Relaxed structures: Fm-3m MgO(100) on Pm-3m RbCaF3(100)

9 cells of MgO(100) on 4 of RbCaF3(100), with [01-1] along [010]; the film is strained by +0.0% and +0.0% in the plane and +0.2% along its normal. The learned potential PET-MAD placed the film on the substrate, for up to three pairs of terminations. DFT then relaxed up to 6 Å on each side of the interface, with the rest of the substrate held and the rest of the film rigid, and the same atoms of each slab alone.

The interface (20 Ca, 60 F, 81 Mg, 81 O and 20 Rb atoms), relaxed in r2SCAN+rVV10:
262
Lattice="8.8753 0 0 0 8.8753 0 0 0 53.76" pbc="T T F"
F 2.211 0 7.339
F 6.649 0 7.339
Ca 2.216 2.218 7.349
F 4.434 2.216 7.344
Ca 6.653 2.218 7.349
F 8.872 2.216 7.344
F 2.211 4.437 7.339
F 6.649 4.437 7.339
Ca 2.216 6.655 7.349
F 4.434 6.654 7.344
Ca 6.653 6.655 7.349
F 8.872 6.654 7.344
Rb 4.434 0 9.486
Rb 8.872 0 9.486
F 2.22 2.219 9.507
F 6.658 2.219 9.507
Rb 4.434 4.438 9.486
Rb 8.872 4.438 9.486
F 2.22 6.656 9.507
F 6.658 6.656 9.507
F 2.219 0 11.729
F 6.657 0 11.729
F 0 2.219 11.729
Ca 2.219 2.219 11.729
F 4.438 2.219 11.729
Ca 6.657 2.219 11.729
F 2.219 4.438 11.729
F 6.657 4.438 11.729
F 0 6.657 11.729
Ca 2.219 6.657 11.729
F 4.438 6.657 11.729
Ca 6.657 6.657 11.729
Rb 0 0 13.948
Rb 4.438 0 13.948
F 2.219 2.219 13.948
F 6.657 2.219 13.948
Rb 0 4.438 13.948
Rb 4.438 4.438 13.948
F 2.219 6.657 13.948
F 6.657 6.657 13.948
F 2.219 0 16.167
F 6.657 0 16.167
F 0 2.219 16.167
Ca 2.219 2.219 16.167
F 4.438 2.219 16.167
Ca 6.657 2.219 16.167
F 2.219 4.438 16.167
F 6.657 4.438 16.167
F 0 6.657 16.167
Ca 2.219 6.657 16.167
F 4.438 6.657 16.167
Ca 6.657 6.657 16.167
Rb 0 0 18.386
Rb 4.438 0 18.386
F 2.219 2.219 18.386
F 6.657 2.219 18.386
Rb 0 4.438 18.386
Rb 4.438 4.438 18.386
F 2.219 6.657 18.386
F 6.657 6.657 18.386
F 2.219 0 20.604
F 6.657 0 20.604
F 0 2.219 20.604
Ca 2.219 2.219 20.604
F 4.438 2.219 20.604
Ca 6.657 2.219 20.604
F 2.219 4.438 20.604
F 6.657 4.438 20.604
F 0 6.657 20.604
Ca 2.219 6.657 20.604
F 4.438 6.657 20.604
Ca 6.657 6.657 20.604
Rb 4.438 0.003 22.745
Rb 4.441 4.432 22.748
Rb 0.003 8.872 22.748
F 2.121 2.314 22.822
F 6.759 2.318 22.821
Rb 0.002 4.433 22.758
F 2.114 6.549 22.82
F 6.766 6.545 22.819
F 4.441 2.273 24.736
F 4.441 6.589 24.726
F 2.16 8.867 24.734
F 6.721 8.867 24.729
Ca 6.645 2.196 25.05
Ca 2.237 6.664 25.046
Ca 6.645 6.664 25.044
Ca 2.237 2.196 25.051
F 0.003 2.249 25.181
F 2.186 4.43 25.181
F 6.692 4.43 25.184
F 0.003 6.617 25.184
Rb 4.444 8.86 26.636
Rb 4.439 4.443 26.914
Rb 8.873 8.87 26.914
Rb 0 4.44 26.978
F 6.331 1.845 27.236
F 2.568 1.852 27.236
F 2.581 6.971 27.236
F 6.318 6.977 27.236
Mg 2.929 1.491 29.395
Mg 5.976 1.491 29.393
Mg 2.929 7.319 29.393
Mg 5.976 7.319 29.391
O 4.452 8.843 29.422
O 4.453 2.973 29.544
O 4.453 5.836 29.544
O 1.447 8.842 29.544
O 7.459 8.842 29.544
O 7.451 2.964 29.648
O 1.455 5.843 29.645
O 7.451 5.843 29.642
Mg 0.016 1.475 29.749
O 1.455 2.964 29.65
Mg 2.945 4.403 29.748
Mg 5.961 4.403 29.746
Mg 0.016 7.334 29.745
Mg 0.016 4.402 29.858
Mg 4.453 8.841 31.589
O 2.978 1.442 31.681
O 5.929 1.442 31.681
Mg 4.453 2.886 31.696
Mg 4.453 5.921 31.696
O 2.977 7.366 31.681
O 5.929 7.366 31.68
Mg 1.533 8.841 31.696
Mg 7.373 8.841 31.696
O 0.015 1.439 31.754
Mg 1.516 2.903 31.768
Mg 7.39 2.903 31.767
O 0.015 4.404 31.816
O 2.98 4.404 31.753
O 5.926 4.404 31.752
Mg 1.516 5.904 31.766
Mg 7.39 5.904 31.766
O 0.015 7.368 31.752
Mg 0.016 1.434 33.836
Mg 2.987 1.432 33.821
Mg 5.92 1.432 33.821
O 1.502 2.917 33.839
O 4.453 2.917 33.823
O 7.404 2.917 33.839
Mg 2.985 4.404 33.836
Mg 5.921 4.404 33.836
O 1.502 5.89 33.839
O 4.453 5.89 33.823
O 7.404 5.89 33.839
Mg 0.016 7.373 33.836
Mg 2.987 7.374 33.821
Mg 5.92 7.374 33.821
O 1.502 8.841 33.823
O 4.453 8.841 33.815
O 7.405 8.841 33.823
Mg 0.016 4.404 33.852
O 0.016 1.445 35.932
O 2.974 1.445 35.932
O 5.933 1.445 35.932
Mg 1.495 2.924 35.932
Mg 4.453 2.924 35.932
Mg 7.412 2.924 35.932
O 0.016 4.403 35.932
O 2.974 4.403 35.932
O 5.933 4.403 35.932
Mg 1.495 5.882 35.932
Mg 4.453 5.882 35.932
Mg 7.412 5.882 35.932
O 0.016 7.361 35.932
O 2.974 7.361 35.932
O 5.933 7.361 35.932
Mg 1.495 8.841 35.932
Mg 4.453 8.841 35.932
Mg 7.412 8.841 35.932
Mg 0.016 1.445 38.03
Mg 2.974 1.445 38.03
Mg 5.933 1.445 38.03
O 1.495 2.924 38.03
O 4.453 2.924 38.03
O 7.412 2.924 38.03
Mg 0.016 4.403 38.03
Mg 2.974 4.403 38.03
Mg 5.933 4.403 38.03
O 1.495 5.882 38.03
O 4.453 5.882 38.03
O 7.412 5.882 38.03
Mg 0.016 7.361 38.03
Mg 2.974 7.361 38.03
Mg 5.933 7.361 38.03
O 1.495 8.841 38.03
O 4.453 8.841 38.03
O 7.412 8.841 38.03
O 0.016 1.445 40.128
O 2.974 1.445 40.128
O 5.933 1.445 40.128
Mg 1.495 2.924 40.128
Mg 4.453 2.924 40.128
Mg 7.412 2.924 40.128
O 0.016 4.403 40.128
O 2.974 4.403 40.128
O 5.933 4.403 40.128
Mg 1.495 5.882 40.128
Mg 4.453 5.882 40.128
Mg 7.412 5.882 40.128
O 0.016 7.361 40.128
O 2.974 7.361 40.128
O 5.933 7.361 40.128
Mg 1.495 8.841 40.128
Mg 4.453 8.841 40.128
Mg 7.412 8.841 40.128
Mg 0.014 1.444 42.228
Mg 2.972 1.444 42.228
Mg 5.931 1.444 42.228
O 1.493 2.924 42.211
O 4.452 2.924 42.211
O 7.41 2.924 42.211
Mg 0.014 4.403 42.228
Mg 2.972 4.403 42.228
Mg 5.931 4.403 42.228
O 1.493 5.882 42.211
O 4.452 5.882 42.211
O 7.41 5.882 42.211
Mg 0.014 7.361 42.228
Mg 2.972 7.361 42.228
Mg 5.931 7.361 42.228
O 1.493 8.84 42.211
O 4.452 8.84 42.211
O 7.41 8.84 42.211
O 0.013 1.444 44.304
O 2.971 1.444 44.304
O 5.93 1.444 44.304
Mg 1.493 2.924 44.323
Mg 4.451 2.924 44.323
Mg 7.409 2.924 44.323
O 0.013 4.403 44.304
O 2.971 4.403 44.304
O 5.93 4.403 44.304
Mg 1.493 5.882 44.323
Mg 4.451 5.882 44.323
Mg 7.409 5.882 44.323
O 0.013 7.361 44.304
O 2.971 7.361 44.304
O 5.93 7.361 44.304
Mg 1.493 8.841 44.323
Mg 4.451 8.841 44.323
Mg 7.409 8.841 44.323
Mg 0.013 1.444 46.411
Mg 2.972 1.444 46.411
Mg 5.93 1.444 46.411
O 1.493 2.924 46.427
O 4.451 2.924 46.427
O 7.41 2.924 46.427
Mg 0.013 4.403 46.411
Mg 2.972 4.403 46.411
Mg 5.93 4.403 46.411
O 1.493 5.882 46.427
O 4.451 5.882 46.427
O 7.41 5.882 46.427
Mg 0.013 7.361 46.411
Mg 2.972 7.361 46.411
Mg 5.93 7.361 46.411
O 1.493 8.841 46.427
O 4.451 8.841 46.427
O 7.41 8.841 46.427

The strained slab of Fm-3m MgO(100) alone (81 Mg and 81 O atoms), relaxed in r2SCAN+rVV10:
162
Lattice="8.8753 0 0 0 8.8753 0 0 0 30.24" pbc="T T F"
Mg 0.021 1.438 6.736
Mg 2.979 1.438 6.736
Mg 5.937 1.438 6.736
O 1.5 2.918 6.696
O 4.458 2.918 6.696
O 7.417 2.918 6.696
Mg 0.02 4.397 6.736
Mg 2.979 4.397 6.736
Mg 5.937 4.397 6.736
O 1.5 5.876 6.696
O 4.458 5.876 6.696
O 7.417 5.876 6.696
Mg 0.021 7.355 6.736
Mg 2.979 7.355 6.736
Mg 5.937 7.355 6.736
O 1.5 8.835 6.696
O 4.458 8.835 6.696
O 7.417 8.835 6.696
O 0.021 1.438 8.823
O 2.979 1.438 8.823
O 5.937 1.438 8.823
Mg 1.5 2.918 8.816
Mg 4.458 2.918 8.816
Mg 7.417 2.918 8.816
O 0.021 4.397 8.823
O 2.979 4.397 8.823
O 5.937 4.397 8.823
Mg 1.5 5.876 8.816
Mg 4.458 5.876 8.816
Mg 7.417 5.876 8.816
O 0.021 7.355 8.823
O 2.979 7.355 8.823
O 5.937 7.355 8.823
Mg 1.5 8.835 8.816
Mg 4.458 8.835 8.816
Mg 7.417 8.835 8.816
Mg 0.021 1.438 10.922
Mg 2.979 1.438 10.922
Mg 5.938 1.438 10.922
O 1.5 2.918 10.922
O 4.458 2.918 10.922
O 7.417 2.918 10.922
Mg 0.021 4.397 10.922
Mg 2.979 4.397 10.922
Mg 5.938 4.397 10.922
O 1.5 5.876 10.922
O 4.458 5.876 10.922
O 7.417 5.876 10.922
Mg 0.021 7.355 10.922
Mg 2.979 7.355 10.922
Mg 5.938 7.355 10.922
O 1.5 8.835 10.922
O 4.458 8.835 10.922
O 7.417 8.835 10.922
O 0.021 1.438 13.023
O 2.979 1.438 13.023
O 5.938 1.438 13.023
Mg 1.5 2.918 13.023
Mg 4.458 2.918 13.023
Mg 7.417 2.918 13.023
O 0.021 4.397 13.023
O 2.979 4.397 13.023
O 5.938 4.397 13.023
Mg 1.5 5.876 13.023
Mg 4.458 5.876 13.023
Mg 7.417 5.876 13.023
O 0.021 7.355 13.023
O 2.979 7.355 13.023
O 5.938 7.355 13.023
Mg 1.5 8.835 13.023
Mg 4.458 8.835 13.023
Mg 7.417 8.835 13.023
Mg 0.021 1.438 15.121
Mg 2.979 1.438 15.121
Mg 5.938 1.438 15.121
O 1.5 2.918 15.121
O 4.458 2.918 15.121
O 7.417 2.918 15.121
Mg 0.021 4.397 15.121
Mg 2.979 4.397 15.121
Mg 5.938 4.397 15.121
O 1.5 5.876 15.121
O 4.458 5.876 15.121
O 7.417 5.876 15.121
Mg 0.021 7.355 15.121
Mg 2.979 7.355 15.121
Mg 5.938 7.355 15.121
O 1.5 8.835 15.121
O 4.458 8.835 15.121
O 7.417 8.835 15.121
O 0.021 1.438 17.218
O 2.979 1.438 17.218
O 5.938 1.438 17.218
Mg 1.5 2.918 17.218
Mg 4.458 2.918 17.218
Mg 7.417 2.918 17.218
O 0.021 4.397 17.218
O 2.979 4.397 17.218
O 5.938 4.397 17.218
Mg 1.5 5.876 17.218
Mg 4.458 5.876 17.218
Mg 7.417 5.876 17.218
O 0.021 7.355 17.218
O 2.979 7.355 17.218
O 5.938 7.355 17.218
Mg 1.5 8.835 17.218
Mg 4.458 8.835 17.218
Mg 7.417 8.835 17.218
Mg 0.019 1.438 19.318
Mg 2.977 1.438 19.318
Mg 5.936 1.438 19.318
O 1.498 2.917 19.301
O 4.457 2.917 19.301
O 7.415 2.917 19.301
Mg 0.019 4.396 19.318
Mg 2.977 4.396 19.318
Mg 5.936 4.396 19.318
O 1.498 5.876 19.301
O 4.457 5.876 19.301
O 7.415 5.876 19.301
Mg 0.019 7.355 19.318
Mg 2.977 7.355 19.318
Mg 5.936 7.355 19.318
O 1.498 8.834 19.301
O 4.457 8.834 19.301
O 7.415 8.834 19.301
O 0.018 1.438 21.394
O 2.977 1.438 21.394
O 5.935 1.438 21.394
Mg 1.498 2.917 21.413
Mg 4.456 2.917 21.413
Mg 7.415 2.917 21.413
O 0.018 4.396 21.394
O 2.977 4.396 21.394
O 5.935 4.396 21.394
Mg 1.498 5.876 21.413
Mg 4.456 5.876 21.413
Mg 7.415 5.876 21.413
O 0.018 7.355 21.394
O 2.977 7.355 21.394
O 5.935 7.355 21.394
Mg 1.498 8.834 21.413
Mg 4.456 8.834 21.413
Mg 7.415 8.834 21.413
Mg 0.018 1.438 23.501
Mg 2.977 1.438 23.501
Mg 5.935 1.438 23.501
O 1.498 2.917 23.517
O 4.456 2.917 23.517
O 7.415 2.917 23.517
Mg 0.018 4.397 23.501
Mg 2.977 4.397 23.501
Mg 5.935 4.397 23.501
O 1.498 5.876 23.517
O 4.456 5.876 23.517
O 7.415 5.876 23.517
Mg 0.018 7.355 23.501
Mg 2.977 7.355 23.501
Mg 5.935 7.355 23.501
O 1.498 8.834 23.517
O 4.456 8.834 23.517
O 7.415 8.834 23.517

The interface (20 Ca, 60 F, 81 Mg, 81 O and 20 Rb atoms), relaxed in r2SCAN+rVV10:
262
Lattice="8.8753 0 0 0 8.8753 0 0 0 53.76" pbc="T T F"
F 2.217 2.223 7.189
F 6.655 2.223 7.189
F 2.217 6.66 7.189
F 6.655 6.66 7.189
Rb 4.436 4.436 7.408
Rb 8.874 4.436 7.408
Rb 4.436 8.874 7.408
Rb 8.874 8.874 7.408
F 2.213 0 9.429
F 6.651 0 9.429
Ca 2.214 2.217 9.392
F 4.434 2.214 9.425
Ca 6.651 2.217 9.392
F 8.871 2.214 9.425
F 2.213 4.437 9.429
F 6.651 4.437 9.429
Ca 2.214 6.655 9.392
F 4.434 6.652 9.425
Ca 6.651 6.655 9.392
F 8.871 6.652 9.425
F 2.22 2.222 11.624
F 6.657 2.222 11.624
F 2.22 6.659 11.624
F 6.657 6.659 11.624
Rb 4.432 4.434 11.655
Rb 8.869 4.434 11.655
Rb 4.432 8.871 11.655
Rb 8.869 8.871 11.655
F 2.219 0 13.839
F 6.657 0 13.839
F 0 2.219 13.839
Ca 2.219 2.219 13.839
F 4.438 2.219 13.839
Ca 6.657 2.219 13.839
F 2.219 4.438 13.839
F 6.657 4.438 13.839
F 0 6.657 13.839
Ca 2.219 6.657 13.839
F 4.438 6.657 13.839
Ca 6.657 6.657 13.839
Rb 0 0 16.058
Rb 4.438 0 16.058
F 2.219 2.219 16.058
F 6.657 2.219 16.058
Rb 0 4.438 16.058
Rb 4.438 4.438 16.058
F 2.219 6.657 16.058
F 6.657 6.657 16.058
F 2.219 0 18.277
F 6.657 0 18.277
F 0 2.219 18.277
Ca 2.219 2.219 18.277
F 4.438 2.219 18.277
Ca 6.657 2.219 18.277
F 2.219 4.438 18.277
F 6.657 4.438 18.277
F 0 6.657 18.277
Ca 2.219 6.657 18.277
F 4.438 6.657 18.277
Ca 6.657 6.657 18.277
Rb 0 0 20.496
Rb 4.438 0 20.496
F 2.219 2.219 20.496
F 6.657 2.219 20.496
Rb 0 4.438 20.496
Rb 4.438 4.438 20.496
F 2.219 6.657 20.496
F 6.657 6.657 20.496
F 2.219 0 22.715
F 6.657 0 22.715
F 0 2.219 22.715
Ca 2.219 2.219 22.715
F 4.438 2.219 22.715
Ca 6.657 2.219 22.715
F 2.219 4.438 22.715
F 6.657 4.438 22.715
F 0 6.657 22.715
Ca 2.219 6.657 22.715
F 4.438 6.657 22.715
Ca 6.657 6.657 22.715
Rb 4.438 4.435 24.628
F 2.462 2.455 24.941
F 6.414 2.455 24.941
F 2.458 6.411 24.94
F 6.418 6.411 24.94
Rb 0.001 8.866 24.883
Rb 0 4.431 24.975
Rb 4.438 8.871 24.975
F 0.001 2.124 26.673
F 0.001 6.732 26.682
F 2.134 8.865 26.678
F 6.743 8.865 26.677
Ca 2.204 2.193 27.085
Ca 6.673 2.193 27.085
Ca 2.204 6.662 27.086
Ca 6.673 6.662 27.086
F 4.439 1.82 27.435
F 1.84 4.426 27.437
F 7.039 4.426 27.436
F 4.439 7.019 27.438
Mg 4.44 1.438 29.545
Mg 1.465 4.415 29.548
Mg 7.415 4.415 29.547
O 2.92 2.895 29.628
O 5.959 2.895 29.627
O 2.922 5.932 29.632
O 5.958 5.932 29.632
Mg 4.44 7.388 29.55
O 0.002 2.893 29.714
Mg 4.44 4.414 29.693
O 0.002 5.933 29.718
O 2.92 8.85 29.716
O 5.96 8.85 29.716
O 0.002 8.85 29.836
Mg 1.445 1.417 29.892
Mg 7.435 1.417 29.891
Mg 1.445 7.407 29.895
Mg 7.435 7.407 29.895
O 4.44 1.466 31.809
Mg 2.963 2.936 31.796
Mg 5.916 2.936 31.796
Mg 0.002 2.973 31.829
O 1.494 4.412 31.81
O 4.44 4.412 31.766
O 7.386 4.412 31.81
Mg 0.002 5.852 31.831
Mg 2.964 5.889 31.797
Mg 5.916 5.889 31.797
O 4.44 7.359 31.811
Mg 3 8.85 31.83
Mg 5.88 8.85 31.83
O 1.485 1.457 31.883
O 7.395 1.457 31.883
O 1.484 7.368 31.885
O 7.395 7.368 31.885
Mg 0.002 8.85 31.926
Mg 1.49 1.463 33.947
Mg 4.44 1.461 33.929
Mg 7.39 1.463 33.947
O 0.002 2.94 33.939
O 2.968 2.94 33.931
O 5.912 2.94 33.931
Mg 1.488 4.412 33.93
Mg 4.44 4.412 33.93
Mg 7.391 4.412 33.929
O 0.002 5.884 33.94
O 2.968 5.884 33.931
O 5.912 5.884 33.931
Mg 1.49 7.362 33.948
Mg 4.44 7.364 33.93
Mg 7.39 7.362 33.948
O 2.968 8.85 33.94
O 5.912 8.85 33.939
O 0.002 8.85 33.963
O 1.481 1.454 36.039
O 4.44 1.454 36.039
O 7.398 1.454 36.039
Mg 0.002 2.933 36.039
Mg 2.961 2.933 36.039
Mg 5.919 2.933 36.039
O 1.481 4.412 36.039
O 4.44 4.412 36.039
O 7.398 4.412 36.039
Mg 0.002 5.891 36.039
Mg 2.961 5.891 36.039
Mg 5.919 5.891 36.039
O 1.481 7.371 36.039
O 4.44 7.371 36.039
O 7.398 7.371 36.039
Mg 0.002 8.85 36.039
Mg 2.961 8.85 36.039
Mg 5.919 8.85 36.039
Mg 1.481 1.454 38.137
Mg 4.44 1.454 38.137
Mg 7.398 1.454 38.137
O 0.002 2.933 38.137
O 2.961 2.933 38.137
O 5.919 2.933 38.137
Mg 1.481 4.412 38.137
Mg 4.44 4.412 38.137
Mg 7.398 4.412 38.137
O 0.002 5.891 38.137
O 2.961 5.891 38.137
O 5.919 5.891 38.137
Mg 1.481 7.371 38.137
Mg 4.44 7.371 38.137
Mg 7.398 7.371 38.137
O 0.002 8.85 38.137
O 2.961 8.85 38.137
O 5.919 8.85 38.137
O 1.481 1.454 40.235
O 4.44 1.454 40.235
O 7.398 1.454 40.235
Mg 0.002 2.933 40.235
Mg 2.961 2.933 40.235
Mg 5.919 2.933 40.235
O 1.481 4.412 40.235
O 4.44 4.412 40.235
O 7.398 4.412 40.235
Mg 0.002 5.891 40.235
Mg 2.961 5.891 40.235
Mg 5.919 5.891 40.235
O 1.481 7.371 40.235
O 4.44 7.371 40.235
O 7.398 7.371 40.235
Mg 0.002 8.85 40.235
Mg 2.961 8.85 40.235
Mg 5.919 8.85 40.235
Mg 1.479 1.454 42.335
Mg 4.438 1.454 42.335
Mg 7.396 1.454 42.335
O 0 2.933 42.318
O 2.959 2.933 42.318
O 5.917 2.933 42.318
Mg 1.479 4.412 42.335
Mg 4.438 4.412 42.335
Mg 7.396 4.412 42.335
O 0 5.891 42.318
O 2.959 5.891 42.318
O 5.917 5.891 42.318
Mg 1.479 7.37 42.335
Mg 4.438 7.37 42.335
Mg 7.396 7.37 42.335
O 0 8.85 42.318
O 2.959 8.85 42.318
O 5.917 8.85 42.318
O 1.479 1.453 44.411
O 4.437 1.453 44.411
O 7.395 1.453 44.411
Mg 0 2.933 44.43
Mg 2.958 2.933 44.43
Mg 5.917 2.933 44.43
O 1.479 4.412 44.411
O 4.437 4.412 44.411
O 7.395 4.412 44.411
Mg 0 5.891 44.43
Mg 2.958 5.891 44.43
Mg 5.917 5.891 44.43
O 1.479 7.37 44.411
O 4.437 7.37 44.411
O 7.395 7.37 44.411
Mg 0 8.85 44.43
Mg 2.958 8.85 44.43
Mg 5.917 8.85 44.43
Mg 1.479 1.454 46.518
Mg 4.437 1.454 46.518
Mg 7.396 1.454 46.518
O 0 2.933 46.534
O 2.959 2.933 46.534
O 5.917 2.933 46.534
Mg 1.479 4.412 46.518
Mg 4.437 4.412 46.518
Mg 7.396 4.412 46.518
O 0 5.891 46.534
O 2.959 5.891 46.534
O 5.917 5.891 46.534
Mg 1.479 7.37 46.518
Mg 4.437 7.37 46.518
Mg 7.396 7.37 46.518
O 0 8.85 46.534
O 2.959 8.85 46.534
O 5.917 8.85 46.534
